Relaxed structures from a DFT study of a vacancy of S in free-standing monolayer 1T-SnS2

They can include metastable forms and reference structures, such as a clean host or a free molecule. Learned potentials proposed many of the starting structures, and made any amorphous part.

A slab (S71Sn36, charge +2), relaxed in r2SCAN+rVV10:
107
Lattice="21.931 0 0 -10.9655 18.9928 0 0 0 19" pbc="T T F"
S 3.775 4.292 7.944
S 18.156 4.293 7.936
S 10.967 16.748 7.939
S 1.775 1.09 8.095
S 5.476 1.061 8.098
S 9.135 1.059 8.124
S 12.792 1.059 8.118
S 16.455 1.061 8.086
S 20.16 1.089 8.089
S 0.002 4.161 8.091
S 7.343 4.228 8.089
S 10.963 4.225 8.112
S 14.586 4.229 8.082
S -1.827 7.381 8.09
S 1.829 7.38 8.092
S 5.505 7.413 8.086
S 9.146 7.392 8.105
S 12.783 7.393 8.103
S 16.425 7.415 8.083
S -0.001 10.548 8.119
S 10.965 10.543 8.102
S -3.656 10.554 8.121
S 3.656 10.552 8.118
S 7.312 10.551 8.108
S 14.619 10.554 8.111
S -5.484 13.721 8.123
S -1.83 13.72 8.127
S 1.827 13.719 8.123
S 5.484 13.719 8.114
S 9.127 13.688 8.08
S 12.805 13.688 8.085
S -7.316 16.89 8.096
S -3.661 16.889 8.124
S -0.002 16.886 8.126
S 3.659 16.888 8.115
S 7.317 16.889 8.086
Sn 2.04 3.292 9.307
Sn 19.89 3.291 9.299
Sn 10.966 18.749 9.304
Sn 5.551 3.174 9.536
Sn 16.379 3.173 9.526
Sn 3.695 6.39 9.533
Sn 18.236 6.39 9.527
Sn 9.108 15.768 9.527
Sn 12.822 15.767 9.532
Sn 9.155 3.169 9.585
Sn 12.775 3.169 9.58
Sn 7.331 6.345 9.563
Sn 10.965 6.336 9.582
Sn 14.599 6.345 9.559
Sn 0 6.366 9.557
Sn -5.493 9.513 9.581
Sn -1.829 9.516 9.583
Sn 1.828 9.516 9.581
Sn 5.493 9.514 9.579
Sn 9.14 9.497 9.58
Sn 12.79 9.497 9.58
Sn -7.303 12.648 9.582
Sn 7.303 12.648 9.576
Sn 10.965 12.64 9.558
Sn -3.651 12.667 9.594
Sn 0 12.67 9.593
Sn 3.65 12.667 9.587
Sn -5.468 15.821 9.587
Sn -1.822 15.827 9.597
Sn 1.822 15.827 9.592
Sn 5.468 15.82 9.576
Sn -7.283 18.98 9.563
Sn -3.64 18.987 9.588
Sn 0 18.99 9.593
Sn 3.639 18.987 9.578
Sn 7.282 18.979 9.553
S 18.355 2.148 10.942
S -1.819 5.19 10.944
S 1.817 5.192 10.949
S 9.207 17.991 10.944
S 3.574 2.149 10.953
S 7.291 2.113 11.047
S 14.641 2.112 11.038
S 5.46 5.266 10.998
S 9.13 5.277 11.047
S 12.802 5.276 11.043
S 16.471 5.264 10.99
S -3.646 8.425 11.041
S 0 8.42 11.045
S 3.646 8.429 11.042
S 7.304 8.439 11.044
S 10.965 8.444 11.048
S 14.626 8.437 11.043
S 9.139 11.618 11.041
S 12.789 11.617 11.043
S -7.322 14.791 11.044
S 7.319 14.791 11.036
S 10.963 14.801 10.992
S -9.21 17.992 10.95
S 5.503 17.951 11.04
S 10.967 2.11 11.059
S -5.481 11.609 11.059
S -1.825 11.604 11.061
S 1.826 11.605 11.058
S 5.481 11.612 11.054
S -3.658 14.778 11.064
S 0.001 14.774 11.064
S 3.66 14.779 11.055
S -1.832 17.94 11.064
S 1.835 17.94 11.058
S -5.503 17.951 11.052

A slab (S71Sn36), relaxed in r2SCAN+rVV10:
107
Lattice="21.931 0 0 -10.9655 18.9928 0 0 0 19" pbc="T T F"
S 3.824 4.292 7.815
S 18.108 4.292 7.82
S 0.002 4.108 7.876
S -1.841 7.368 7.924
S 1.844 7.369 7.921
S 1.919 1.02 7.972
S 5.518 1.034 8.031
S 16.417 1.034 8.041
S 20.013 1.019 7.975
S 9.157 1.054 8.046
S 7.366 4.228 8.006
S 10.969 4.232 8.047
S 14.571 4.227 8.013
S 5.53 7.424 7.978
S 9.159 7.417 8.038
S 12.778 7.416 8.04
S 16.406 7.423 7.983
S -3.662 10.546 8.009
S 0.002 10.536 7.984
S 3.667 10.548 8.008
S -1.826 13.702 8.028
S 1.832 13.703 8.03
S -3.649 16.86 8.045
S 0.004 16.871 8.039
S 12.782 1.054 8.051
S 7.336 10.592 8.056
S 10.968 10.604 8.089
S 14.6 10.591 8.056
S -5.486 13.719 8.063
S 5.491 13.721 8.066
S 12.768 13.794 8.15
S -7.319 16.86 8.103
S 3.655 16.861 8.052
S 7.323 16.862 8.109
S 9.167 13.795 8.152
S 10.967 17.113 8.38
Sn 2.049 3.178 9.09
Sn 19.885 3.178 9.091
Sn 0.003 6.282 9.336
Sn 5.554 3.149 9.444
Sn 3.692 6.343 9.382
Sn 18.244 6.342 9.387
Sn -1.822 9.476 9.436
Sn 1.828 9.476 9.434
Sn 16.382 3.149 9.454
Sn 9.158 3.167 9.512
Sn 12.777 3.167 9.516
Sn 7.333 6.345 9.472
Sn 10.968 6.348 9.514
Sn 14.602 6.345 9.478
Sn -5.492 9.509 9.482
Sn 5.497 9.509 9.48
Sn 9.147 9.524 9.528
Sn 12.788 9.524 9.529
Sn 0.003 12.646 9.481
Sn -7.313 12.688 9.549
Sn -3.653 12.655 9.498
Sn 3.658 12.655 9.5
Sn -5.478 15.83 9.542
Sn -1.822 15.815 9.502
Sn 1.828 15.815 9.506
Sn 5.483 15.83 9.548
Sn -7.309 18.98 9.526
Sn -3.634 18.979 9.502
Sn 0.002 18.981 9.513
Sn 3.639 18.979 9.511
Sn 7.313 18.98 9.534
Sn 7.318 12.688 9.551
Sn 10.968 12.706 9.605
Sn -9.141 15.889 9.675
Sn 9.146 15.889 9.678
Sn 0.003 0.214 10.016
S -1.8 5.119 10.737
S 1.807 5.12 10.734
S 3.621 2.193 10.862
S 18.318 2.194 10.869
S 5.469 5.272 10.884
S 16.467 5.274 10.891
S -3.627 8.388 10.903
S 0.003 8.351 10.863
S 3.632 8.387 10.899
S -1.814 11.559 10.935
S 1.819 11.559 10.935
S 7.32 2.126 10.966
S 10.966 2.112 10.987
S 14.614 2.126 10.975
S 9.134 5.288 10.967
S 12.799 5.289 10.97
S 7.3 8.435 10.958
S 10.967 8.446 10.989
S 14.636 8.437 10.961
S -5.455 11.578 10.975
S 5.459 11.576 10.976
S 9.127 11.602 11.027
S 12.809 11.603 11.026
S -7.259 14.746 11.044
S 0.002 14.746 10.962
S 7.264 14.745 11.048
S -3.631 14.754 10.979
S 3.635 14.753 10.983
S -1.812 17.928 10.975
S 1.814 17.928 10.979
S -5.433 17.963 10.983
S 5.438 17.962 10.992
S 10.969 14.775 11.124
S -8.915 17.899 11.181
S 8.924 17.9 11.185

A slab (S71Sn36), relaxed in r2SCAN+rVV10:
107
Lattice="21.931 0 0 -10.9655 18.9928 0 0 0 19" pbc="T T F"
S 18.133 4.324 7.841
S 10.98 16.701 7.829
S 20.197 1.114 7.9
S 1.901 0.985 7.96
S 12.797 1.064 8.036
S 16.457 1.075 7.958
S 14.568 4.237 8.001
S -0.025 4.323 7.969
S -1.83 7.428 8.038
S 12.759 7.385 8.043
S 16.415 7.427 8.017
S 10.946 10.525 8.042
S 14.61 10.548 8.048
S -5.475 13.706 8.05
S -1.815 13.727 8.049
S 5.49 13.72 8.034
S 9.123 13.666 7.998
S 12.809 13.671 8.014
S -7.277 16.862 8.033
S 3.671 16.894 8.021
S 7.328 16.883 7.956
S 5.499 1.075 8.095
S 9.138 1.057 8.072
S 7.232 4.206 8.141
S 10.924 4.219 8.063
S 5.428 7.33 8.141
S 1.848 7.394 8.098
S 9.094 7.363 8.085
S 7.285 10.52 8.062
S -3.664 10.568 8.05
S 0.017 10.572 8.053
S 3.654 10.555 8.072
S 1.843 13.731 8.051
S -3.632 16.892 8.053
S 0.017 16.894 8.051
S 3.455 4.109 8.36
Sn 19.989 3.349 9.117
Sn 11.064 18.799 9.098
Sn 18.319 0.027 9.373
Sn 16.422 3.191 9.413
Sn 9.144 15.795 9.409
Sn 3.666 0.01 9.516
Sn 7.308 0 9.545
Sn 10.971 0.006 9.521
Sn 14.639 0.01 9.474
Sn 12.775 3.171 9.502
Sn 0.012 6.341 9.526
Sn 10.936 6.325 9.529
Sn 14.598 6.343 9.486
Sn -3.676 6.4 9.456
Sn -5.494 9.513 9.516
Sn -1.826 9.522 9.508
Sn 1.824 9.499 9.546
Sn 5.461 9.48 9.55
Sn 9.116 9.478 9.528
Sn 12.777 9.49 9.514
Sn 7.303 12.647 9.5
Sn 10.962 12.639 9.483
Sn 14.626 12.648 9.515
Sn -3.646 12.67 9.516
Sn 0.008 12.673 9.516
Sn 3.66 12.668 9.52
Sn -9.092 15.779 9.453
Sn -5.463 15.821 9.506
Sn -1.817 15.834 9.516
Sn 1.84 15.838 9.511
Sn 5.498 15.842 9.473
Sn 9.11 3.159 9.55
Sn 7.27 6.311 9.593
Sn 5.422 3.142 9.66
Sn 3.602 6.296 9.66
Sn 1.634 3.059 9.994
S 18.424 2.172 10.765
S 9.27 18.039 10.758
S 14.677 2.122 10.931
S -1.875 5.212 10.876
S 16.459 5.271 10.905
S 7.347 14.819 10.928
S 10.964 14.788 10.9
S -9.226 17.939 10.865
S 5.561 17.985 10.902
S 7.349 2.086 11.04
S 10.995 2.109 10.99
S 9.142 5.27 11.023
S 12.799 5.274 10.97
S -3.673 8.445 10.974
S 10.958 8.44 10.989
S 14.61 8.435 10.972
S -0.044 8.471 10.986
S 3.652 8.492 11.041
S 7.305 8.452 11.022
S -5.486 11.609 10.988
S -1.831 11.624 10.982
S 1.829 11.632 10.993
S 5.495 11.638 10.989
S 9.137 11.617 10.968
S 12.78 11.605 10.971
S -7.32 14.761 10.971
S -3.645 14.766 10.982
S 0.016 14.785 10.981
S 3.688 14.803 10.966
S -5.485 17.891 10.983
S -1.809 17.931 10.993
S 1.868 17.954 10.966
S 5.476 5.275 11.108
S 3.787 1.948 11.166
S 1.754 5.478 11.171

A slab (S71Sn36, charge +1, net moment 1 μB), relaxed in r2SCAN+rVV10:
107
Lattice="21.931 0 0 -10.9655 18.9928 0 0 0 19" pbc="T T F"
S 3.797 4.321 7.893
S 10.951 16.713 7.894
S 20.082 1.037 8.048
S 1.748 1.104 7.986
S 5.48 1.072 8.024
S 0.007 4.251 8.048
S -7.324 16.881 8.024
S 9.14 1.064 8.096
S 12.794 1.059 8.124
S 16.44 1.065 8.127
S 7.36 4.24 8.061
S 10.99 4.225 8.116
S 14.647 4.218 8.148
S -1.838 7.392 8.126
S 1.829 7.409 8.091
S 5.513 7.428 8.081
S 9.161 7.393 8.108
S 12.812 7.378 8.131
S 16.466 7.368 8.147
S 10.973 10.532 8.108
S 14.631 10.532 8.115
S -3.655 10.553 8.122
S -0.006 10.563 8.118
S 3.661 10.563 8.122
S 7.316 10.551 8.119
S -5.487 13.716 8.094
S -1.833 13.724 8.113
S 1.823 13.723 8.122
S 5.478 13.711 8.123
S 9.119 13.674 8.081
S 12.803 13.669 8.061
S -3.662 16.889 8.082
S -0.006 16.889 8.115
S 3.645 16.887 8.12
S 7.293 16.874 8.093
S 18.325 4.194 8.195
Sn 1.997 3.328 9.194
Sn 10.912 18.769 9.195
Sn 3.645 0.009 9.454
Sn 7.307 0.003 9.535
Sn 5.531 3.184 9.477
Sn 3.686 6.398 9.517
Sn -5.485 15.833 9.535
Sn 9.098 15.771 9.518
Sn 12.804 15.78 9.476
Sn 10.961 0.002 9.58
Sn 9.156 3.171 9.563
Sn 12.797 3.164 9.597
Sn 16.443 3.157 9.634
Sn -3.648 6.344 9.633
Sn 7.333 6.346 9.551
Sn 10.98 6.331 9.59
Sn 14.631 6.328 9.614
Sn -0.003 6.359 9.569
Sn -5.477 9.497 9.595
Sn -1.826 9.51 9.591
Sn 1.827 9.521 9.578
Sn 5.494 9.515 9.587
Sn 9.147 9.494 9.587
Sn 12.803 9.488 9.589
Sn -7.304 12.648 9.561
Sn 7.303 12.647 9.587
Sn 10.966 12.639 9.552
Sn -3.656 12.669 9.578
Sn -0.005 12.673 9.587
Sn 3.647 12.669 9.593
Sn -1.833 15.833 9.574
Sn 1.818 15.83 9.588
Sn 5.464 15.82 9.58
Sn 3.646 18.989 9.593
Sn 7.287 18.986 9.571
Sn 20.089 3.176 9.678
S 3.533 2.161 10.847
S -9.24 18.022 10.847
S 1.851 5.193 10.923
S 9.224 17.963 10.924
S 7.266 2.116 10.997
S 10.946 2.109 11.05
S 5.464 5.263 10.967
S 9.128 5.272 11.035
S 0.022 8.448 11.046
S 3.658 8.433 11.039
S 7.312 8.434 11.044
S -5.489 11.629 11.048
S 9.148 11.613 11.045
S 12.794 11.621 11.035
S -7.335 14.812 10.996
S -3.679 14.796 11.03
S 7.321 14.777 11.041
S 10.97 14.798 10.967
S 5.491 17.919 11.048
S -5.541 17.974 10.973
S -1.858 17.95 11.031
S 18.227 2.042 11.107
S 14.605 2.097 11.074
S 12.793 5.272 11.068
S 16.461 5.271 11.09
S -1.79 5.357 11.106
S 10.97 8.442 11.056
S 14.627 8.447 11.067
S -3.649 8.465 11.072
S -1.83 11.62 11.054
S 1.826 11.614 11.056
S 5.483 11.609 11.063
S -0.013 14.782 11.052
S 3.65 14.774 11.058
S 1.817 17.937 11.056

A slab (S71Sn36, charge +1, net moment 1 μB), relaxed in HSE06:
107
Lattice="21.9573 0 0 -10.9787 19.0156 0 0 0 19" pbc="T T F"
S 3.808 4.331 7.888
S 10.962 16.72 7.888
S 1.746 1.104 7.995
S 5.485 1.072 8.023
S -7.335 16.898 8.024
S 20.105 1.038 8.08
S 9.152 1.063 8.099
S 12.811 1.059 8.141
S 7.371 4.243 8.06
S 11.007 4.227 8.127
S 0.003 4.253 8.08
S 1.827 7.416 8.104
S 5.519 7.434 8.08
S 9.176 7.398 8.109
S 12.833 7.381 8.147
S 10.989 10.539 8.11
S 14.651 10.538 8.128
S -3.661 10.559 8.142
S -0.011 10.571 8.131
S 3.661 10.573 8.123
S 7.325 10.56 8.114
S -5.494 13.727 8.101
S -1.838 13.736 8.122
S 1.821 13.737 8.127
S 5.482 13.727 8.123
S 9.129 13.687 8.08
S 12.819 13.679 8.061
S -3.668 16.906 8.084
S -0.007 16.907 8.121
S 3.648 16.908 8.13
S 7.299 16.893 8.104
S 16.46 1.067 8.155
S 14.667 4.22 8.178
S 18.335 4.203 8.232
S -1.844 7.395 8.156
S 16.487 7.372 8.179
Sn 2.011 3.339 9.177
Sn 10.922 18.772 9.176
Sn 3.645 0.008 9.435
Sn 7.314 0.001 9.519
Sn 5.54 3.186 9.458
Sn 3.693 6.409 9.508
Sn 7.343 6.352 9.535
Sn 10.979 12.649 9.536
Sn -5.493 15.849 9.521
Sn 9.104 15.781 9.509
Sn 12.819 15.793 9.459
Sn 10.973 -0.001 9.572
Sn 9.167 3.172 9.551
Sn 12.81 3.165 9.601
Sn 10.993 6.336 9.584
Sn 14.647 6.333 9.628
Sn -0.001 6.363 9.578
Sn -5.485 9.507 9.603
Sn -1.829 9.52 9.598
Sn 1.829 9.531 9.571
Sn 5.501 9.525 9.568
Sn 9.158 9.502 9.569
Sn 12.817 9.496 9.585
Sn -3.662 12.682 9.574
Sn -0.006 12.686 9.58
Sn 3.65 12.682 9.577
Sn 7.309 12.658 9.568
Sn 14.644 12.659 9.552
Sn -1.836 15.849 9.563
Sn 1.818 15.846 9.579
Sn 5.468 15.834 9.57
Sn 3.649 19.008 9.597
Sn 7.296 19.003 9.578
Sn 16.455 3.156 9.657
Sn 20.09 3.19 9.705
Sn -3.655 6.355 9.657
S 3.54 2.165 10.812
S -9.255 18.036 10.813
S 1.867 5.2 10.902
S 5.474 5.267 10.934
S 10.983 14.81 10.935
S -5.552 17.995 10.94
S 9.237 17.967 10.902
S 7.273 2.116 10.965
S 10.952 2.107 11.029
S 9.135 5.276 11.007
S 3.668 8.446 11.012
S 7.321 8.442 11.01
S 0.028 8.46 11.033
S 10.978 8.451 11.031
S -5.498 11.645 11.03
S -1.832 11.637 11.037
S 1.83 11.628 11.031
S 5.49 11.62 11.029
S 9.157 11.623 11.011
S 12.806 11.634 11.009
S -7.346 14.828 10.967
S -3.686 14.815 11.004
S -0.015 14.798 11.027
S 3.652 14.786 11.03
S 7.327 14.784 11.012
S 5.495 17.93 11.033
S -1.865 17.969 11.003
S 1.814 17.953 11.035
S 18.236 2.031 11.112
S 14.613 2.092 11.07
S 12.801 5.276 11.057
S 16.475 5.277 11.095
S -1.79 5.375 11.112
S -3.655 8.482 11.071
S 14.639 8.459 11.057

A slab (S71Sn36, charge -1, net moment 1 μB), relaxed in r2SCAN+rVV10:
107
Lattice="21.931 0 0 -10.9655 18.9928 0 0 0 19" pbc="T T F"
S 3.843 4.32 7.825
S 1.894 1.053 7.934
S 0.033 4.202 7.896
S 5.505 1.044 8.018
S 19.93 0.956 7.98
S 7.375 4.237 8.022
S -1.848 7.375 8.015
S 1.832 7.385 7.985
S 5.53 7.434 8.016
S -0.013 10.545 8.03
S -3.661 16.863 8.047
S 16.393 1.037 8.103
S 9.149 1.058 8.057
S 12.774 1.051 8.085
S 10.988 4.23 8.082
S 14.625 4.218 8.102
S 18.257 4.202 8.08
S 9.168 7.414 8.074
S 12.804 7.401 8.1
S 16.444 7.377 8.086
S -3.663 10.545 8.058
S 3.663 10.552 8.052
S 7.332 10.586 8.093
S 10.975 10.589 8.122
S 14.611 10.569 8.099
S -5.493 13.717 8.078
S -1.838 13.704 8.054
S 1.821 13.704 8.061
S 5.475 13.707 8.099
S 7.289 16.843 8.132
S -7.329 16.864 8.081
S -0.008 16.873 8.06
S 3.635 16.861 8.085
S 9.155 13.772 8.163
S 12.766 13.772 8.153
S 10.948 17.048 8.309
Sn 2.02 3.23 9.056
Sn 5.536 3.16 9.442
Sn -0.012 6.28 9.431
Sn 3.681 6.356 9.425
Sn 3.622 0.003 9.494
Sn 20.08 3.046 9.456
Sn 9.157 3.168 9.527
Sn 7.333 6.346 9.5
Sn 18.291 6.297 9.538
Sn -5.48 9.492 9.542
Sn -1.826 9.47 9.5
Sn 1.82 9.481 9.484
Sn 5.493 9.51 9.524
Sn -0.008 12.647 9.513
Sn -3.663 12.656 9.527
Sn 3.649 12.654 9.537
Sn -5.498 15.841 9.537
Sn -1.838 15.82 9.516
Sn 1.817 15.816 9.532
Sn -3.655 18.986 9.499
Sn -0.007 18.985 9.533
Sn 16.443 3.135 9.574
Sn 12.796 3.161 9.561
Sn 10.98 6.341 9.553
Sn 14.632 6.326 9.564
Sn 9.15 9.52 9.563
Sn 12.797 9.513 9.572
Sn -7.318 12.686 9.568
Sn 7.313 12.684 9.582
Sn 10.965 12.704 9.619
Sn 5.47 15.822 9.578
Sn 3.635 18.98 9.559
Sn 7.289 18.975 9.568
Sn -9.16 15.899 9.652
Sn 9.13 15.886 9.667
Sn -0.073 0.223 9.858
S 3.585 2.199 10.832
S 1.839 5.133 10.786
S 5.475 5.273 10.906
S 0.02 8.391 10.93
S 3.648 8.399 10.949
S 7.3 2.128 10.966
S 10.944 2.108 11.01
S 14.586 2.112 11.037
S -1.777 5.3 10.962
S 9.131 5.283 10.992
S 12.79 5.283 11.026
S 16.455 5.27 11.022
S -3.639 8.426 10.984
S 7.305 8.433 10.993
S 10.967 8.444 11.029
S 14.628 8.443 11.024
S -5.468 11.6 11.009
S -1.824 11.581 10.976
S 1.817 11.577 10.976
S 5.46 11.579 11.015
S 3.621 14.747 11.015
S -7.283 14.769 11.038
S -3.654 14.772 10.99
S -0.015 14.755 10.985
S -1.835 17.936 10.982
S 1.792 17.923 11.009
S 5.425 17.928 11.031
S -5.464 17.976 10.967
S 18.207 2.078 11.053
S 9.132 11.602 11.054
S 12.803 11.608 11.051
S 7.272 14.738 11.071
S 10.963 14.78 11.117
S -8.954 17.928 11.128
S 8.949 17.885 11.175

A slab (S71Sn36, charge -1, net moment 1 μB), relaxed in HSE06:
107
Lattice="21.9573 0 0 -10.9787 19.0156 0 0 0 19" pbc="T T F"
S 3.881 4.338 7.811
S 1.921 1.053 7.936
S 0.05 4.213 7.875
S 19.93 0.94 7.996
S 5.524 1.046 8.033
S 7.391 4.243 8.038
S -1.852 7.385 7.998
S 1.845 7.398 7.978
S 5.545 7.446 8.026
S -0.008 10.559 8.024
S 16.397 1.031 8.117
S 9.162 1.06 8.073
S 12.783 1.052 8.101
S 10.999 4.236 8.099
S 14.629 4.221 8.111
S 18.248 4.217 8.061
S 9.181 7.425 8.091
S 12.815 7.411 8.111
S 16.459 7.389 8.084
S -3.67 10.56 8.051
S 3.671 10.565 8.059
S 7.344 10.6 8.113
S 10.985 10.606 8.142
S 14.624 10.585 8.105
S -5.501 13.735 8.085
S -1.838 13.722 8.056
S 1.824 13.719 8.069
S 5.482 13.721 8.119
S -7.338 16.88 8.1
S -3.662 16.883 8.058
S -0.009 16.892 8.072
S 3.636 16.877 8.103
S 9.163 13.79 8.198
S 12.78 13.793 8.181
S 7.29 16.853 8.161
S 10.96 17.06 8.356
Sn 2.05 3.243 8.998
Sn 20.065 3.059 9.402
Sn 5.551 3.161 9.44
Sn -0.009 6.283 9.394
Sn 3.689 6.366 9.409
Sn 3.63 0.005 9.492
Sn 9.169 3.173 9.532
Sn -3.645 6.31 9.515
Sn 7.345 6.354 9.501
Sn -5.486 9.505 9.523
Sn -1.827 9.48 9.471
Sn 1.823 9.491 9.464
Sn 5.501 9.521 9.521
Sn -3.667 12.67 9.511
Sn -0.008 12.66 9.497
Sn 3.651 12.666 9.533
Sn -1.84 15.837 9.509
Sn 1.816 15.832 9.528
Sn -5.503 15.86 9.535
Sn -3.655 19.008 9.498
Sn -0.01 19.006 9.533
Sn 16.448 3.135 9.565
Sn 12.805 3.165 9.562
Sn 14.648 6.335 9.554
Sn 10.994 6.35 9.555
Sn 9.163 9.532 9.568
Sn 12.813 9.525 9.569
Sn -7.324 12.7 9.564
Sn 7.319 12.697 9.593
Sn 10.979 12.72 9.632
Sn 5.471 15.837 9.588
Sn 3.63 19 9.56
Sn 7.288 18.994 9.579
Sn -9.165 15.917 9.676
Sn 9.135 15.901 9.696
Sn -0.073 0.204 9.899
S 1.846 5.131 10.734
S 3.592 2.215 10.797
S -1.782 5.32 10.913
S 5.481 5.28 10.883
S -3.642 8.44 10.944
S 0.021 8.397 10.884
S 3.649 8.407 10.921
S -1.825 11.589 10.939
S 1.814 11.584 10.947
S -5.459 17.998 10.949
S 7.313 2.132 10.953
S 10.957 2.111 10.997
S 14.593 2.116 11.02
S 18.213 2.088 11.027
S 9.145 5.292 10.98
S 12.806 5.292 11.008
S 16.475 5.28 10.989
S 7.314 8.443 10.979
S 10.983 8.454 11.014
S 14.651 8.455 10.997
S -5.47 11.608 10.979
S 5.461 11.586 11.001
S 9.142 11.611 11.048
S 12.825 11.618 11.037
S -7.277 14.773 11.027
S -3.654 14.784 10.965
S -0.018 14.766 10.961
S 3.617 14.759 11.001
S 1.788 17.941 10.994
S 5.413 17.946 11.023
S -1.836 17.954 10.965
S 7.265 14.743 11.072
S 10.978 14.791 11.122
S -8.925 17.933 11.135
S 8.924 17.891 11.189

A slab (S71Sn36, charge -2), relaxed in r2SCAN+rVV10:
107
Lattice="21.931 0 0 -10.9655 18.9928 0 0 0 19" pbc="T T F"
S 3.843 4.33 7.812
S 1.901 1.075 7.891
S 0.053 4.276 7.892
S 5.497 1.048 7.984
S 9.152 1.061 8.03
S 7.375 4.236 7.997
S -1.855 7.38 8.036
S 1.828 7.403 7.988
S 5.528 7.436 7.999
S 9.169 7.405 8.046
S -3.656 10.547 8.036
S -0.018 10.556 8.01
S 3.666 10.561 8.033
S -5.487 13.718 8.034
S -1.837 13.711 8.024
S 1.822 13.713 8.039
S -7.33 16.863 8.034
S -3.66 16.864 8.006
S -0.006 16.88 8.037
S 19.907 0.943 8.05
S 12.777 1.049 8.08
S 16.398 1.045 8.144
S 10.997 4.223 8.066
S 14.664 4.207 8.137
S 16.469 7.345 8.112
S 12.822 7.385 8.086
S 7.327 10.579 8.068
S 10.978 10.578 8.087
S 14.62 10.551 8.066
S 5.469 13.707 8.082
S 9.147 13.762 8.138
S 12.767 13.756 8.111
S 7.276 16.845 8.144
S 3.63 16.868 8.08
S 18.35 4.15 8.254
S 10.941 16.983 8.254
Sn 1.987 3.258 9.027
Sn 5.518 3.163 9.416
Sn 3.67 6.363 9.418
Sn 3.605 0.008 9.454
Sn 7.304 -0.002 9.463
Sn 9.152 3.169 9.503
Sn -0.018 6.284 9.457
Sn 7.33 6.343 9.474
Sn 10.987 6.336 9.53
Sn -5.471 9.485 9.524
Sn -1.823 9.469 9.495
Sn 1.822 9.492 9.468
Sn 5.492 9.508 9.506
Sn 9.152 9.513 9.531
Sn 12.802 9.502 9.54
Sn -7.315 12.678 9.523
Sn -3.664 12.657 9.494
Sn -0.008 12.652 9.486
Sn 3.648 12.658 9.517
Sn -5.504 15.846 9.492
Sn -1.841 15.826 9.484
Sn 1.818 15.822 9.513
Sn -0.007 18.99 9.514
Sn 12.807 3.159 9.559
Sn -3.611 6.281 9.616
Sn 14.651 6.315 9.582
Sn 7.311 12.678 9.561
Sn 10.966 12.697 9.582
Sn 5.469 15.82 9.576
Sn -9.16 15.891 9.615
Sn 3.641 18.985 9.575
Sn 7.289 18.981 9.617
Sn 16.482 3.127 9.654
Sn 9.121 15.877 9.654
Sn -0.093 0.177 9.769
Sn -1.722 2.998 9.768
S 3.564 2.2 10.796
S 1.86 5.152 10.798
S 7.288 2.134 10.936
S 5.482 5.275 10.886
S 0.042 8.436 10.927
S 3.665 8.41 10.94
S -5.465 17.978 10.923
S 10.925 2.108 10.993
S 9.129 5.283 10.966
S 12.778 5.287 11.022
S 7.312 8.43 10.968
S 10.967 8.443 10.999
S -3.655 8.473 10.992
S 14.62 8.454 11.012
S -5.472 11.614 10.976
S -1.827 11.6 10.953
S 1.823 11.596 10.956
S 5.461 11.574 10.996
S 9.141 11.589 11.023
S 12.804 11.601 11.011
S 3.613 14.739 11.002
S -7.283 14.758 10.99
S -3.661 14.778 10.951
S -0.02 14.762 10.958
S -1.84 17.94 10.953
S 1.777 17.919 11
S 5.41 17.896 11.05
S 14.552 2.111 11.061
S 16.438 5.284 11.087
S -1.753 5.502 11.104
S 7.276 14.714 11.063
S 10.968 14.76 11.086
S -8.904 17.89 11.102
S 18.101 1.997 11.188
S 8.952 17.844 11.188
